Relaxed structures: P6/mmm TaB2(10-11) on P-62m TaN(10-10)

6 cells of TaB2(10-11) on 5 of TaN(10-10), with [1-210] along [1-213]; the film is strained by −0.1% and −4.0% in the plane and +1.1% along its normal. The learned potential PET-MAD placed the film on the substrate, for up to three pairs of terminations. DFT then relaxed up to 6 Å on each side of the interface, with the rest of the substrate held and the rest of the film rigid, and the same atoms of each slab alone.

The interface (72 B, 45 N and 81 Ta atoms), relaxed in r2SCAN+rVV10:
198
Lattice="2.905 5.1927 0 -11.6199 5.1927 0 0 0 38.4" pbc="T T F"
N -8.71 4.114 6.561
N -5.805 4.114 6.561
N -2.9 4.114 6.561
N 0.005 4.114 6.561
N -8.71 9.307 6.561
Ta -4.353 2.806 6.941
Ta -1.447 2.806 6.941
Ta 1.457 2.806 6.941
Ta -7.257 7.998 6.941
Ta -4.352 7.998 6.941
Ta 0.001 0.018 8.216
Ta -8.714 5.21 8.216
Ta -5.809 5.21 8.216
Ta -2.904 5.21 8.216
Ta 0.001 5.21 8.216
N -2.901 2.041 8.306
N 0.004 2.041 8.306
N -8.711 7.234 8.306
N -5.806 7.234 8.306
N -2.901 7.234 8.306
Ta -4.356 2.6 9.809
Ta -1.451 2.6 9.809
Ta 1.454 2.6 9.809
Ta -7.26 7.793 9.809
Ta -4.356 7.793 9.809
N -8.714 4.197 10.011
N -5.809 4.197 10.011
N -2.904 4.197 10.011
N 0.001 4.197 10.011
N -8.714 9.389 10.011
N -2.904 1.585 11.037
N 0.001 1.585 11.037
N -8.714 6.778 11.037
N -5.809 6.778 11.037
N -2.904 6.778 11.037
Ta -10.167 5.196 11.278
Ta -7.262 5.196 11.278
Ta -4.357 5.196 11.278
Ta -1.452 5.196 11.278
Ta 1.453 5.196 11.278
Ta -5.81 2.596 12.791
Ta -2.905 2.596 12.791
Ta 0 2.596 12.791
N -8.715 4.636 12.791
N -5.81 4.636 12.791
N -2.905 4.636 12.791
N 0 4.636 12.791
Ta -8.715 7.789 12.791
Ta -5.81 7.789 12.791
N -8.715 9.829 12.791
Ta -10.164 5.195 14.3
Ta -7.262 5.194 14.299
Ta -4.359 5.18 14.297
Ta -1.459 5.167 14.296
Ta 1.451 5.179 14.295
N -2.92 1.552 14.53
N 0.003 1.566 14.525
N -8.71 6.774 14.547
N -5.808 6.767 14.544
N -2.906 6.751 14.54
N -5.8 4.173 15.539
N -0.013 4.159 15.537
N -8.704 4.209 15.551
N -2.919 4.154 15.55
N -8.714 9.396 15.563
Ta -1.468 2.555 15.738
Ta -4.367 2.546 15.774
Ta -10.167 7.785 15.763
Ta -7.254 7.811 15.763
Ta -4.349 7.784 15.76
N -2.971 1.93 17.233
N -0.009 1.966 17.192
N -5.761 7.267 17.245
Ta -2.921 5.142 17.349
Ta -5.792 5.232 17.294
Ta -8.685 5.261 17.344
N -2.915 7.188 17.281
N -8.7 7.293 17.283
Ta -0.041 5.111 17.362
Ta -8.715 10.342 17.389
Ta -1.485 2.503 18.623
Ta -7.169 7.963 18.64
Ta 1.379 2.619 18.722
Ta -4.336 7.972 18.689
Ta -4.412 2.42 18.852
N -2.974 3.943 18.945
N -5.636 4.183 18.941
N -0.156 4.029 19.039
N -8.599 4.329 19.158
N -8.766 9.276 19.243
B 0.019 1.531 20.213
B -3.026 3.623 20.401
B 2.622 5.048 20.425
B -7.726 4.309 20.527
B -6.042 6.979 20.551
B -1.626 6.048 20.756
B 1.218 2.507 21.01
Ta -5.277 4.628 20.951
Ta -2.235 1.226 21.114
Ta -0.716 3.779 21.146
Ta -9.59 5.522 21.092
B -7.256 5.862 21.211
Ta -3.702 7.199 21.209
Ta -8.151 8.13 21.172
B -4.265 2.474 21.311
B -2.861 5.026 21.38
B 1.483 4.193 21.483
B -5.808 8.46 21.497
B -5.285 3.023 22.793
B -3.86 5.562 22.822
B -8.21 6.412 22.789
B -0.95 2.14 22.857
B 0.529 4.742 22.876
B -6.777 9.048 22.854
Ta -5.93 6.805 23.126
Ta 1.334 2.482 23.247
Ta -2.99 3.354 23.219
Ta -7.347 4.212 23.2
Ta -1.551 5.968 23.184
Ta 2.804 5.09 23.27
B -2.154 1.132 23.543
B -5.058 4.581 23.538
B -9.431 5.445 23.514
B -3.59 7.158 23.538
B -7.962 8.007 23.545
B -0.697 3.717 23.563
B -3.133 1.698 24.945
B -1.676 4.306 24.947
B -6.026 5.157 24.933
B -4.589 7.749 24.918
B -8.943 8.617 24.926
B -10.388 6.024 24.953
Ta -0.829 2.059 25.315
Ta -5.184 2.913 25.296
Ta 0.622 4.653 25.314
Ta -3.724 5.518 25.311
Ta -8.08 6.369 25.297
Ta -6.627 8.962 25.293
B -2.879 3.274 25.647
B -7.237 4.139 25.647
B -1.427 5.87 25.647
B -5.784 6.736 25.647
B -10.142 7.601 25.647
B -8.689 10.198 25.647
B 0.523 2.98 27.042
B -3.834 3.846 27.042
B -8.192 4.711 27.042
B 1.976 5.577 27.042
B -2.382 6.442 27.042
B -6.739 7.308 27.042
Ta -2.977 1.607 27.394
Ta -1.524 4.203 27.394
Ta -5.882 5.069 27.394
Ta -10.239 5.934 27.394
Ta -4.429 7.665 27.394
Ta -8.787 8.53 27.394
B -0.671 1.962 27.744
B -5.028 2.827 27.744
B 0.782 4.558 27.744
B -3.576 5.424 27.744
B -7.933 6.289 27.744
B -6.481 8.886 27.744
B -1.642 2.551 29.132
B -5.999 3.417 29.132
B -0.189 5.148 29.132
B -4.547 6.013 29.132
B -8.904 6.879 29.132
B -7.452 9.475 29.132
Ta 0.667 2.906 29.481
Ta -3.691 3.772 29.481
Ta -8.048 4.637 29.481
Ta 2.119 5.502 29.481
Ta -2.238 6.368 29.481
Ta -6.596 7.233 29.481
B -2.865 1.55 29.821
B -1.413 4.146 29.821
B -5.771 5.012 29.821
B -10.128 5.877 29.821
B -4.318 7.608 29.821
B -8.675 8.474 29.821
B 0.556 1.25 31.504
B -3.801 2.115 31.504
Ta -1.503 2.479 31.472
Ta -5.861 3.344 31.472
B 2.009 3.846 31.504
B -2.349 4.711 31.504
Ta -0.051 5.075 31.472
B -6.706 5.577 31.504
Ta -4.408 5.941 31.472
Ta -8.766 6.806 31.472
B -5.254 8.173 31.504
Ta -7.313 9.402 31.472
B 0.732 2.868 31.901
B -3.625 3.733 31.901
B -7.983 4.599 31.901
B 2.185 5.464 31.901
B -2.173 6.33 31.901
B -6.53 7.195 31.901

The strained slab of P6/mmm TaB2(10-11) alone (72 B and 36 Ta atoms), relaxed in r2SCAN+rVV10:
108
Lattice="2.905 5.1927 0 -11.6199 5.1927 0 0 0 25.6" pbc="T T F"
B 1.317 2.474 7.215
B -3.042 3.339 7.217
B -7.399 4.203 7.215
B 2.769 5.069 7.215
B -1.589 5.936 7.217
B -5.945 6.801 7.215
B 0.034 1.497 7.468
B -4.321 2.362 7.504
B 1.488 4.092 7.512
B -2.87 4.957 7.503
B -7.228 5.824 7.466
B -5.774 8.42 7.515
Ta -2.248 1.124 7.656
Ta -0.797 3.718 7.656
Ta -5.156 4.586 7.656
Ta -9.512 5.452 7.656
Ta -3.701 7.181 7.657
Ta -8.058 8.044 7.657
B -0.911 2.064 9.324
B -5.269 2.929 9.324
B 0.541 4.661 9.323
B -3.816 5.526 9.324
B -8.173 6.392 9.324
B -6.721 8.988 9.322
Ta 1.365 2.439 9.657
Ta -2.992 3.303 9.658
Ta -7.35 4.169 9.658
Ta 2.817 5.035 9.657
Ta -1.54 5.9 9.658
Ta -5.897 6.766 9.657
B -2.145 1.066 9.988
B -0.693 3.662 9.988
B -5.051 4.528 9.988
B -9.408 5.394 9.988
B -3.597 7.123 9.989
B -7.955 7.989 9.989
B -3.134 1.657 11.392
B -1.682 4.254 11.392
B -6.039 5.119 11.393
B -10.397 5.985 11.393
B -4.587 7.716 11.392
B -8.944 8.581 11.392
Ta -0.831 2.015 11.755
Ta -5.188 2.88 11.755
Ta 0.622 4.612 11.755
Ta -3.736 5.477 11.755
Ta -8.093 6.342 11.755
Ta -6.641 8.939 11.755
B -2.884 3.235 12.106
B -7.241 4.101 12.106
B -1.431 5.832 12.106
B -5.788 6.697 12.106
B -10.146 7.563 12.106
B -8.694 10.159 12.106
B 0.519 2.942 13.502
B -3.839 3.807 13.502
B -8.196 4.673 13.502
B 1.971 5.538 13.502
B -2.386 6.404 13.502
B -6.744 7.269 13.502
Ta -2.981 1.568 13.853
Ta -1.529 4.165 13.853
Ta -5.886 5.03 13.853
Ta -10.244 5.896 13.853
Ta -4.434 7.626 13.853
Ta -8.791 8.492 13.853
B -0.675 1.923 14.203
B -5.033 2.789 14.203
B 0.777 4.52 14.203
B -3.58 5.385 14.203
B -7.938 6.251 14.203
B -6.485 8.847 14.203
B -1.646 2.513 15.591
B -6.003 3.378 15.591
B -0.193 5.109 15.591
B -4.551 5.975 15.591
B -8.909 6.84 15.591
B -7.456 9.437 15.591
Ta 0.662 2.867 15.941
Ta -3.695 3.733 15.941
Ta -8.053 4.598 15.941
Ta 2.115 5.464 15.941
Ta -2.243 6.329 15.941
Ta -6.6 7.195 15.941
B -2.87 1.511 16.28
B -1.417 4.108 16.28
B -5.775 4.973 16.28
B -10.132 5.839 16.28
B -4.322 7.569 16.28
B -8.68 8.435 16.28
Ta -1.508 2.44 17.932
Ta -5.865 3.306 17.932
Ta -0.055 5.037 17.932
Ta -4.413 5.902 17.932
Ta -8.77 6.768 17.932
Ta -7.318 9.364 17.932
B 0.552 1.211 17.963
B -3.806 2.076 17.963
B 2.004 3.807 17.963
B -2.353 4.673 17.963
B -6.711 5.538 17.963
B -5.258 8.135 17.963
B 0.728 2.829 18.36
B -3.629 3.695 18.36
B -7.987 4.56 18.36
B 2.181 5.426 18.36
B -2.177 6.291 18.36
B -6.534 7.157 18.36

The interface (72 B, 45 N and 81 Ta atoms), relaxed in r2SCAN+rVV10:
198
Lattice="2.905 5.1927 0 -11.6199 5.1927 0 0 0 38.4" pbc="T T F"
N -2.9 1.69 6.793
N 0.005 1.69 6.793
Ta -10.167 5.429 6.819
Ta -7.262 5.429 6.819
Ta -4.357 5.429 6.819
Ta -1.452 5.429 6.819
Ta 1.453 5.429 6.819
N -8.71 6.883 6.793
N -5.805 6.883 6.793
N -2.9 6.883 6.793
N -8.713 4.234 7.745
N -5.808 4.234 7.745
N -2.903 4.234 7.745
N 0.002 4.234 7.745
N -8.713 9.427 7.745
Ta -4.355 2.652 8.083
Ta -1.45 2.652 8.083
Ta 1.455 2.652 8.083
Ta -7.26 7.845 8.083
Ta -4.355 7.845 8.083
Ta 0.001 0 9.612
N -2.903 2.042 9.578
N 0.002 2.042 9.578
Ta -8.714 5.192 9.612
Ta -5.809 5.192 9.612
Ta -2.904 5.192 9.612
Ta 0.001 5.192 9.612
N -8.712 7.235 9.578
N -5.807 7.235 9.578
N -2.903 7.235 9.578
Ta -4.357 2.595 11.09
Ta -1.452 2.595 11.09
Ta 1.453 2.595 11.09
Ta -7.262 7.788 11.09
Ta -4.357 7.788 11.09
N -8.715 4.173 11.368
N -5.81 4.173 11.368
N -2.905 4.173 11.368
N 0 4.173 11.368
N -8.715 9.366 11.368
N -2.905 1.577 12.333
N 0 1.577 12.333
N -8.715 6.769 12.333
N -5.81 6.769 12.333
N -2.905 6.769 12.333
Ta -10.167 5.193 12.6
Ta -7.262 5.193 12.6
Ta -4.357 5.193 12.6
Ta -1.452 5.193 12.6
Ta 1.452 5.193 12.6
Ta -5.809 2.613 14.085
Ta -2.893 2.615 14.088
Ta 0.007 2.593 14.107
N -8.732 4.624 14.089
N -5.815 4.643 14.079
N 0.01 4.636 14.102
N -2.891 4.652 14.082
Ta -8.726 7.774 14.114
Ta -5.824 7.781 14.103
N -8.723 9.813 14.102
Ta -10.188 5.154 15.612
Ta -7.278 5.176 15.576
Ta -4.351 5.244 15.552
Ta -1.436 5.24 15.58
Ta 1.456 5.185 15.62
N -2.888 6.804 15.847
N -2.882 1.615 15.862
N 0.008 1.569 15.873
N -8.743 6.731 15.877
N -5.838 6.744 15.854
N -8.75 4.071 16.784
N -5.81 4.192 16.756
N -2.894 4.278 16.793
N 0.009 4.22 16.878
N -8.736 9.288 16.863
Ta -4.339 2.706 17.042
Ta -1.445 2.668 17.086
Ta -4.358 7.764 17.12
Ta -10.184 7.715 17.225
Ta -7.283 7.656 17.191
Ta -0.045 0.073 18.531
Ta -8.731 5.104 18.491
Ta -2.815 5.53 18.455
Ta -0.038 5.522 18.489
N -0.121 2.029 18.568
N -2.896 2.407 18.56
Ta -5.939 4.964 18.647
N -5.82 7.02 18.569
N -8.688 7.082 18.597
N -2.842 7.561 18.572
B -2.937 2.958 20.031
B -5.85 6.805 20.125
B -7.405 4.091 20.362
B -1.524 5.676 20.423
B -10.26 7.554 20.72
B -8.797 10.09 20.682
Ta -5.333 2.766 20.787
Ta -0.874 1.941 20.876
B -1.825 4.063 20.942
Ta -3.857 5.336 20.949
Ta -8.175 6.395 20.915
Ta -6.765 8.938 20.932
B -3.241 1.571 21.049
Ta 0.551 4.512 20.975
B -6.152 5.126 21.042
B -10.456 5.953 21.095
B -4.708 7.669 21.076
B -9.031 8.513 21.196
B -5.196 4.452 22.546
B -3.734 7.068 22.538
B -2.28 1.026 22.568
B -0.859 3.587 22.584
B -9.507 5.362 22.602
B -8.071 7.948 22.646
Ta -7.459 4.115 22.878
Ta -1.656 5.813 22.865
Ta -3.137 3.236 22.984
Ta 2.708 4.994 22.99
Ta -6.016 6.702 22.979
Ta 1.231 2.394 23.059
B -1.077 2.021 23.306
B -5.435 2.873 23.266
B 0.376 4.622 23.295
B -3.973 5.479 23.284
B -8.314 6.357 23.329
B -6.856 8.965 23.308
B -0.104 1.44 24.718
B -4.454 2.287 24.674
B 1.355 4.048 24.718
B -2.993 4.907 24.68
B -7.344 5.754 24.697
B -5.886 8.368 24.686
Ta -5.297 4.539 25.046
Ta -3.849 7.14 25.049
Ta -0.945 3.685 25.056
Ta -9.651 5.416 25.068
Ta 0.498 6.268 25.055
Ta -8.201 8.019 25.076
B 1.112 2.459 25.405
B -3.246 3.324 25.405
B -7.603 4.189 25.405
B 2.564 5.055 25.405
B -1.793 5.92 25.405
B -6.151 6.786 25.405
B -2.29 2.752 26.801
B -6.648 3.618 26.801
B -0.838 5.348 26.801
B -5.195 6.214 26.801
B -9.553 7.079 26.801
B -8.1 9.676 26.801
Ta -0.243 1.529 27.152
Ta -4.601 2.395 27.152
Ta 1.21 4.126 27.152
Ta -3.148 4.991 27.152
Ta -7.505 5.857 27.152
Ta -6.053 8.453 27.152
B -2.549 1.174 27.503
B -1.096 3.771 27.503
B -5.454 4.636 27.503
B -9.812 5.502 27.503
B -4.002 7.232 27.503
B -8.359 8.098 27.503
B -0.126 3.181 28.89
B -4.483 4.046 28.89
B -8.841 4.912 28.89
B 1.327 5.777 28.89
B -3.031 6.643 28.89
B -7.388 7.508 28.89
Ta -2.434 2.826 29.24
Ta -6.791 3.692 29.24
Ta -0.982 5.423 29.24
Ta -5.339 6.288 29.24
Ta -9.697 7.154 29.24
Ta -8.244 9.75 29.24
B -0.354 1.586 29.579
B -4.712 2.452 29.579
B 1.098 4.183 29.579
B -3.259 5.048 29.579
B -7.617 5.913 29.579
B -6.164 8.51 29.579
Ta -0.264 3.254 31.231
Ta -4.621 4.119 31.231
Ta -8.979 4.985 31.231
Ta 1.189 5.85 31.231
Ta -3.169 6.715 31.231
Ta -7.526 7.581 31.231
B -3.776 1.887 31.262
B -2.324 4.483 31.262
B -6.681 5.348 31.262
B -11.039 6.214 31.262
B -5.229 7.945 31.262
B -9.586 8.81 31.262
B -2.5 2.865 31.659
B -6.857 3.73 31.659
B -1.047 5.461 31.659
B -5.405 6.327 31.659
B -9.762 7.192 31.659
B -8.31 9.788 31.659

The interface (72 B, 45 N and 81 Ta atoms), relaxed in r2SCAN+rVV10:
198
Lattice="2.905 5.1927 0 -11.6199 5.1927 0 0 0 38.4" pbc="T T F"
Ta -5.803 2.646 6.707
Ta -2.898 2.646 6.707
Ta 0.007 2.646 6.707
Ta -8.708 7.839 6.707
Ta -5.803 7.839 6.707
N -8.712 4.528 6.845
N -5.807 4.528 6.845
N -2.902 4.528 6.845
N 0.003 4.528 6.845
N -8.712 9.721 6.845
Ta -10.164 5.159 8.201
Ta -7.259 5.159 8.201
Ta -4.354 5.158 8.201
Ta -1.449 5.159 8.201
Ta 1.456 5.159 8.201
N -2.901 1.628 8.427
N 0.004 1.628 8.427
N -8.711 6.821 8.427
N -5.806 6.821 8.427
N -2.901 6.821 8.427
N -8.712 4.198 9.512
N -5.807 4.198 9.512
N -2.902 4.198 9.512
N 0.003 4.198 9.512
N -8.712 9.39 9.512
Ta -4.355 2.612 9.736
Ta -1.45 2.612 9.736
Ta 1.455 2.612 9.736
Ta -7.26 7.804 9.736
Ta -4.355 7.804 9.736
N -2.903 2.032 11.231
N 0.002 2.032 11.231
N -8.713 7.225 11.231
N -5.808 7.225 11.231
N -2.903 7.225 11.231
Ta 0.002 0.012 11.252
Ta -8.713 5.205 11.252
Ta -5.808 5.205 11.252
Ta -2.903 5.205 11.252
Ta 0.002 5.205 11.252
Ta -4.357 2.596 12.742
Ta -1.452 2.596 12.742
Ta 1.453 2.596 12.742
Ta -7.262 7.789 12.742
Ta -4.357 7.789 12.742
N -8.715 4.173 13.01
N -5.81 4.173 13.01
N -2.905 4.173 13.01
N 0 4.173 13.01
N -8.715 9.366 13.01
N -2.904 1.579 13.974
N 0.001 1.576 13.975
N -8.71 6.772 13.974
N -5.811 6.775 13.976
N -2.907 6.773 13.97
Ta -10.165 5.195 14.246
Ta -7.258 5.189 14.246
Ta -4.361 5.195 14.23
Ta -1.452 5.194 14.223
Ta 1.452 5.19 14.249
Ta 0.006 2.582 15.749
N -2.914 4.628 15.684
N -0.005 4.613 15.729
Ta -8.701 7.799 15.741
Ta -5.792 7.79 15.747
Ta -2.927 2.582 15.751
N -8.692 4.646 15.756
N -5.811 4.623 15.75
Ta -2.907 7.767 15.755
N -8.716 9.838 15.755
Ta -1.477 5.139 17.196
Ta -7.246 5.23 17.249
Ta -4.345 5.154 17.225
Ta 1.427 5.207 17.247
Ta -10.15 5.264 17.212
N -2.963 1.495 17.477
N 0.027 1.58 17.544
N -2.925 6.723 17.528
N -8.68 6.817 17.531
N -5.767 6.755 17.522
N -2.944 4.071 18.249
Ta -1.523 2.619 18.546
N -0.009 4.138 18.514
N -5.678 4.175 18.565
N -8.776 4.356 18.59
Ta -7.181 7.921 18.588
N -8.731 9.521 18.562
Ta -4.352 2.481 18.748
Ta 1.49 2.691 18.694
Ta -4.343 7.898 18.665
B -8.772 9.839 20.087
B -5.871 6.581 20.485
B -2.891 3.041 20.59
B -1.502 5.696 20.557
B -7.295 3.874 20.773
B -10.183 7.265 20.781
Ta -5.053 4.297 20.901
Ta -9.359 5.044 20.885
B 0.171 1.011 21.002
Ta -0.586 3.428 20.987
Ta 0.79 5.996 20.96
B 1.712 3.756 21.135
B -2.702 4.651 21.133
B -7.08 5.502 21.103
Ta -3.523 6.842 21.063
Ta -7.949 7.67 21.142
B -4.148 2.057 21.235
B -5.622 8.083 21.275
B -0.746 1.699 22.63
B -5.105 2.618 22.688
B 0.729 4.326 22.658
B -3.662 5.175 22.689
B -8.024 6.002 22.712
B -6.587 8.653 22.719
Ta -2.798 2.953 23.007
Ta -1.376 5.573 23.042
Ta -5.746 6.424 23.017
Ta -7.162 3.803 23.083
Ta -10.1 7.255 23.058
Ta -8.632 9.879 23.093
B -0.507 3.301 23.36
B -4.868 4.185 23.386
B -9.239 5.029 23.391
B 0.939 5.91 23.363
B -3.419 6.766 23.393
B -7.788 7.615 23.43
B -1.488 3.891 24.779
B -5.839 4.757 24.793
B -10.204 5.621 24.803
B -0.037 6.491 24.771
B -4.401 7.347 24.79
B -8.762 8.209 24.793
Ta -0.649 1.659 25.145
Ta -4.994 2.511 25.138
Ta 0.817 4.236 25.148
Ta -3.524 5.104 25.164
Ta -7.893 5.967 25.158
Ta -6.447 8.558 25.152
B -2.691 2.867 25.502
B -7.048 3.733 25.502
B -1.238 5.463 25.502
B -5.596 6.329 25.502
B -9.953 7.194 25.502
B -8.501 9.791 25.502
B 0.711 2.574 26.897
B -3.646 3.439 26.897
B -8.004 4.304 26.897
B 2.164 5.17 26.897
B -2.194 6.035 26.897
B -6.551 6.901 26.897
Ta -1.336 3.796 27.249
Ta -5.694 4.662 27.249
Ta -10.051 5.527 27.249
Ta 0.116 6.393 27.249
Ta -4.241 7.258 27.249
Ta -8.599 8.124 27.249
B -0.483 1.555 27.599
B -4.84 2.421 27.599
B 0.97 4.152 27.599
B -3.388 5.017 27.599
B -7.745 5.883 27.599
B -6.293 8.479 27.599
B -1.453 2.145 28.987
B -5.811 3.01 28.987
B -0.001 4.741 28.987
B -4.358 5.606 28.987
B -8.716 6.472 28.987
B -7.263 9.068 28.987
Ta 0.855 2.499 29.336
Ta -3.503 3.365 29.336
Ta -7.86 4.23 29.336
Ta 2.307 5.096 29.336
Ta -2.05 5.961 29.336
Ta -6.408 6.827 29.336
B -1.225 3.739 29.675
B -5.582 4.605 29.675
B -9.94 5.47 29.675
B 0.228 6.336 29.675
B -4.13 7.201 29.675
B -8.487 8.067 29.675
Ta -1.315 2.072 31.327
Ta -5.673 2.938 31.327
Ta 0.137 4.668 31.327
Ta -4.22 5.534 31.327
Ta -8.578 6.399 31.327
Ta -7.125 8.996 31.327
B -3.613 1.708 31.358
B -2.16 4.304 31.358
B -6.518 5.17 31.358
B -10.876 6.036 31.358
B -5.065 7.766 31.358
B -9.423 8.632 31.358
B 0.921 2.461 31.755
B -3.437 3.326 31.755
B -7.794 4.192 31.755
B 2.373 5.057 31.755
B -1.984 5.923 31.755
B -6.342 6.788 31.755
